Relaxed structures: amorphous As27S56.9Se16.1

A learned potential made each cell by melting and quenching, and set its density. DFT then relaxed only the atoms.

A cell of the glass (As22S46Se13), relaxed in r2SCAN-D3:
81
Lattice="13.1584 0 0 0 13.1584 0 0 0 13.1584" pbc="T T T"
As 10.248 1.285 0.335
Se 12.386 7.403 0.416
As 6.861 1.543 0.541
S 4.666 10.153 0.481
S 7.365 12.456 0.738
As 5.969 8.335 0.927
As 1.577 7.042 1.056
S 12.056 2.369 1.164
S 11.669 4.364 1.426
S 8.274 6.441 1.396
As 6.368 5.166 1.551
S 8.614 2.119 1.746
S 1.554 12.615 1.651
S 3.497 0.05 1.843
S 4.64 6.716 1.833
S 10.74 10.439 1.852
As 8.67 10.365 2.725
S 1.374 10.851 2.733
S 4.195 3.062 2.986
As 11.114 12.388 3.007
S 1.383 6.02 3.096
S 7.033 4.887 3.681
As 3.556 1.073 3.883
S 9.081 12.293 3.941
S 5.634 0.242 4.365
S 10.092 3.628 4.352
As 1.408 7.81 4.432
Se 9.011 8.674 4.381
Se 6.632 8.62 4.54
S 13.153 2.204 4.623
S 1.056 11.483 4.659
As 5.284 3.881 4.758
Se 11.024 1.717 5.038
S 3.599 7.764 5.148
Se 12.016 11.481 5.059
As 6.783 1.911 5.308
S 10.629 5.148 5.585
S 0.555 6.767 6.269
As 6.354 7.012 6.344
Se 1.057 1.811 6.494
S 12.103 7.96 6.652
Se 3.408 11 6.827
Se 7.158 11.543 6.921
As 8.916 5.016 7.084
As 3.262 8.543 7.267
S 8.374 7.166 7.376
S 6.257 1.981 7.523
S 4.252 2.293 7.75
Se 12.758 9.695 7.824
S 0.009 3.214 7.912
S 5.355 8.192 8.029
As 4.336 4.584 8.185
Se 5.112 11.734 8.157
Se 10.67 1.05 8.467
S 8.254 10.691 8.602
S 10.006 4.778 9.11
S 12.45 2.094 9.413
S 2.649 4.75 9.706
S 12.757 6.579 9.678
S 5.908 4.52 9.803
S 10.64 6.558 9.813
S 8.338 12.313 9.929
As 12.871 8.798 10.137
As 2.022 0.239 10.185
S 10.276 12.742 10.161
S 1.92 8.796 10.539
Se 0.185 12.029 10.948
S 3.485 11.869 11.103
As 7.765 7.933 11.204
As 4.196 4.504 11.325
S 7.774 2.007 11.569
S 4.076 2.179 11.671
S 2.086 1.753 11.92
S 9.638 2.762 11.904
S 5.757 7.391 11.993
As 1.878 10.586 12.021
As 6.358 11.155 12.343
Se 9.049 6.276 12.502
S 8.179 9.741 12.549
As 12.514 5.197 12.65
S 1.617 5.071 13.125

A cell of the glass (As22S46Se13), relaxed in r2SCAN-D3:
81
Lattice="13.1584 0 0 0 13.1584 0 0 0 13.1584" pbc="T T T"
As 8.079 1.444 0.036
S 8.657 3.611 0.352
S 1.514 5.702 0.899
As 8.011 8.985 0.917
S 5.758 9.542 0.952
Se 2.401 11.19 1.005
S 6.17 0.865 1.216
As 12.218 10.752 1.372
S 12.116 3.504 1.643
Se 7.992 6.681 1.575
As 12.573 5.753 1.735
S 9.445 0.918 1.756
As 0.973 2.585 1.893
S 5.591 4.068 1.913
As 8.717 11.904 1.942
S 13.094 9.131 2.687
As 2.158 9.566 2.762
As 2.519 12.876 2.751
S 0.407 0.62 2.908
As 5.034 6.042 2.899
S 10.485 10.863 2.867
S 5.555 9.518 2.999
As 4.233 2.952 3.306
Se 5.748 11.586 3.795
As 8.197 7.346 3.905
Se 13.086 5.908 4.113
S 7.903 11.835 4.097
S 3.538 4.924 4.209
S 7.598 2.574 4.308
S 2.295 11.247 4.317
S 5.709 1.882 4.748
S 6.467 6.114 4.662
S 9.706 5.863 4.774
S 11.378 7.098 4.795
Se 12.512 10.44 5.719
S 1.618 2.949 5.787
S 2.893 7.81 5.911
Se 8.727 2.701 6.153
S 12.966 2.325 6.514
Se 10.461 9.944 6.776
S 9.934 12.071 6.988
S 3.997 9.065 7.078
As 0.166 12.167 7.166
Se 3.802 12.701 7.228
S 2.961 2.886 7.332
S 8.023 4.554 7.252
Se 1.715 6.471 7.261
As 6.108 8.169 7.348
Se 11.748 3.953 7.374
S 6.597 10.399 7.614
As 3.634 5.067 7.706
S 5.698 0.417 8.085
S 11.363 12.619 8.346
S 1.27 10.856 8.655
S 7.004 3.686 8.783
Se 7.961 10.46 9.312
As 2.589 12.562 9.344
Se 12.881 4.424 9.396
S 6.254 7.429 9.487
S 5.224 1.172 9.908
S 3.399 4.95 9.949
As 13.139 2.132 10.118
S 8.428 3.44 10.235
As 3.121 7.195 10.197
S 3.856 11.205 10.648
As 6.525 9.267 10.838
S 0.957 7.475 10.946
As 11.386 10.576 11.113
S 13.061 12.117 11.389
As 5.527 12.593 11.357
S 11.395 2.143 11.496
S 1.733 2.617 11.598
S 8.394 8.58 11.889
Se 7.491 4.598 11.953
S 9.902 12.044 11.975
S 3.878 7.227 12.344
As 11.707 0.223 12.719
S 11.671 9.218 12.946
S 4.681 0.851 12.961
As 1.774 7.753 13.02
S 1.246 1.336 13.108

A cell of the glass (As22S46Se13), relaxed in r2SCAN-D3:
81
Lattice="13.1584 0 0 0 13.1584 0 0 0 13.1584" pbc="T T T"
As 7.282 12.195 0.016
As 12.197 6.542 0.076
S 3.989 11.798 0.193
Se 1.137 0.844 0.337
S 10.688 1.553 0.603
As 3.188 3.87 0.656
S 7.745 7.391 0.769
As 5.291 0.389 0.884
Se 0.84 9.787 0.885
S 10.401 5.417 0.956
S 5.4 3.975 1.215
S 2.565 5.992 1.169
Se 10.256 10.532 1.349
S 4.278 7.103 1.374
S 9.411 6.913 1.943
S 11.93 11.777 1.986
S 7.909 12.113 2.18
S 2.294 9.975 2.532
As 5.59 5.729 2.593
As 10.46 1.055 2.771
S 6.122 13.04 2.938
Se 8.935 2.954 3.087
S 12.604 2.126 3.216
S 2.009 8.344 3.754
Se 3.728 1.679 3.885
S 5.867 9.581 4.077
S 4.06 5.187 4.238
As 8.034 9.015 4.249
S 11.649 8.921 4.319
As 0.14 5.558 4.714
S 10.988 5.251 4.82
Se 5.047 3.37 4.922
S 8.815 2.646 5.256
S 8.739 10.924 5.289
As 12.612 2.259 5.4
As 0.518 9.011 5.366
As 10.974 10.821 5.443
As 3.875 0.102 5.726
S 0.368 0.184 5.835
As 5.375 8.18 5.832
S 1.009 3.795 5.87
S 7.561 7.651 6.018
S 6.058 0.472 6.268
As 10.545 3.69 6.288
S 0.601 6.976 6.398
S 3.215 1.336 7.531
S 11.335 9.927 7.534
S 5.168 9.649 7.596
S 5.594 5.683 7.712
Se 0.462 12.757 7.945
As 5.398 1.501 8.18
As 3.085 9.005 8.177
S 3.612 5.621 8.288
Se 11.515 11.879 8.557
S 9.04 2.004 8.722
S 8.688 5.424 8.739
Se 7.485 12.099 9.319
S 3.341 7.184 9.578
S 5.452 12.827 9.6
As 6.656 5.188 9.682
As 9.858 3.772 9.856
S 2.993 10.508 9.889
S 0.607 2.264 10.3
As 8.85 0.561 10.5
S 13.152 5.095 10.597
S 11.997 1.318 10.674
Se 6.452 7.406 10.737
S 1.235 9.872 10.749
S 11.888 6.76 10.996
As 1.944 0.68 11.194
S 3.842 1.977 11.253
S 9.133 9.452 11.323
S 7.272 1.945 11.394
S 3.4 3.954 11.531
S 8.582 3.46 11.805
As 8.576 7.27 11.801
S 1.699 8.601 12.299
Se 11.037 9.536 12.401
Se 13.097 4.326 12.694
As 12.111 13.098 12.979
Se 5.695 10.351 13.059

A cell of the glass (As22S47Se13), relaxed in r2SCAN-D3:
82
Lattice="13.2121 0 0 0 13.2121 0 0 0 13.2121" pbc="T T T"
S 3.699 11.101 0.074
S 10.741 9.502 0.373
S 12.215 1.14 0.477
S 9.272 4.718 0.741
S 5.624 2.323 0.913
S 8.107 13.187 0.888
S 12.393 8.466 0.994
S 0.844 9.683 0.951
As 7.144 5.434 1.135
S 1.496 5.962 1.243
S 4.202 7.832 1.168
S 7.689 7.678 1.258
As 12.816 4.721 1.434
S 4.713 0.797 1.922
Se 9.681 10.303 2.133
Se 9.832 12.637 2.189
S 6.289 10.39 2.384
Se 0.747 2.881 2.571
As 5.949 8.181 2.604
As 9.59 4.932 2.998
S 1.46 12.393 3.126
S 7.344 4.894 3.329
S 10.055 2.741 3.376
As 1.972 6.22 3.43
S 4.085 5.354 3.533
As 4.648 11.268 3.685
Se 4.583 1.416 4.038
S 0.744 4.401 4.179
S 3.407 9.494 4.283
As 1.314 10.457 4.356
S 11.927 13.006 4.607
S 6.46 0.548 4.832
Se 8.655 8.662 4.87
As 0.922 0.254 5.05
As 11.085 2.948 5.393
As 3.763 4.101 5.419
Se 5.875 11.793 5.713
S 5.98 4.109 5.974
As 11.39 7.271 6.027
S 10.458 9.324 5.965
Se 10.701 0.693 6.195
S 7.295 7.485 6.174
Se 0.536 7.94 6.195
S 1.52 11.649 6.291
S 9.434 4.078 6.479
S 5.735 8.662 6.798
S 3.147 5.509 7.085
As 0.97 4.926 7.344
Se 4.492 1.412 7.524
S 1.023 2.684 7.728
S 5.93 3.069 7.755
S 10.77 6.879 8.138
As 10.734 4.612 8.298
As 1.429 8.103 8.422
S 5.883 9.031 8.824
As 2.828 2.325 9.034
S 12.959 9.45 9.182
Se 7.279 10.671 9.297
S 9.2 9.522 9.386
Se 0.907 5.975 9.516
As 7.947 6.465 9.582
S 2.009 0.251 9.662
Se 3.717 12.103 9.899
S 9.271 4.625 9.998
S 11.888 1.833 10.433
As 4.895 4.801 10.384
As 11.587 12.836 10.62
S 8.968 8.125 10.832
S 9.322 12.854 10.844
S 5.609 2.702 10.926
S 12.745 8.786 11.11
S 6.563 6.061 11.32
S 2.825 8.298 11.491
As 1.318 9.974 11.922
S 4.607 12.334 11.92
As 0.183 2.258 12.106
S 3.612 4.85 12.241
Se 8.78 1.129 12.381
S 12.546 4.337 12.431
As 4.026 2.62 12.541
As 4.657 9.097 12.587
S 12.489 12.579 12.729

A cell of the glass (As22S46Se13), relaxed in r2SCAN-D3:
81
Lattice="13.1584 0 0 0 13.1584 0 0 0 13.1584" pbc="T T T"
S 5.411 6.267 0.135
S 2.759 3.019 0.18
S 9.727 9.334 0.226
Se 0.968 7.133 0.336
S 9.389 7.319 0.291
As 4.315 11.639 0.26
Se 5.446 0.558 0.799
As 0.669 3.475 0.873
Se 5.979 4.24 0.855
As 6.543 8.933 1.18
S 2.289 11.974 1.212
S 9.783 4.382 1.315
Se 13.093 1.283 1.531
S 8.416 10.268 1.514
As 3.777 4.192 1.819
As 10.77 6.371 1.873
S 4.906 10.277 1.995
As 1.928 7.607 2.493
S 10.276 3.242 3.039
S 0.662 9.419 3.024
Se 9.138 1.437 3.22
S 4.199 2.644 3.392
S 7.733 6.839 3.378
S 0.931 5.935 3.816
S 9.723 7.031 3.786
As 6.339 12.918 4.075
S 5.028 5.901 4.41
S 3.025 12.259 4.442
S 7.447 1.664 4.773
As 7.099 5.137 4.766
S 12.866 12.249 4.882
S 1.295 2.083 5.055
As 3.73 4.138 5.083
S 7.499 9.803 5.052
Se 12.741 6.932 5.23
As 0.777 9.019 5.192
S 7.989 11.796 5.186
S 2.949 8.502 5.614
S 4.719 12.406 5.615
As 1.549 0.044 5.913
S 11.766 3.893 5.949
S 12.6 10.682 6.134
Se 5.071 2.996 6.724
S 6.28 9.423 6.663
As 10.51 2.177 6.86
As 0.501 3.169 6.928
S 7.294 6.051 6.858
S 2.926 7.061 6.968
As 9.402 5.38 7.158
Se 12.474 1.472 8.159
S 9.222 3.396 8.277
S 7.482 9.112 8.27
Se 9.72 12.154 8.253
S 6.217 12.331 8.349
S 3.862 3.884 8.443
Se 2.656 10.993 8.428
As 13.154 6.3 8.763
S 0.177 8.585 8.864
Se 9.798 6.999 8.969
As 2.388 8.778 9.413
As 7.811 11.144 9.368
S 5.161 6.723 9.734
As 4.609 11.516 9.731
S 11.086 11.369 9.801
S 4.956 4.627 9.926
S 11.353 6.005 10.139
S 3.754 0.417 10.405
S 1.529 5.745 10.371
S 5.381 1.633 10.509
S 1.145 3.726 10.526
As 11.44 13.149 11.184
As 6.67 6.75 11.453
S 2.173 9.736 11.55
As 6.639 0.319 11.904
S 12.845 3.442 11.908
Se 6.269 9.099 11.911
S 8.369 1.702 12.236
S 12.656 11.784 12.494
S 2.774 8.099 12.584
Se 9.73 0.08 12.9
As 1.147 0.156 12.95
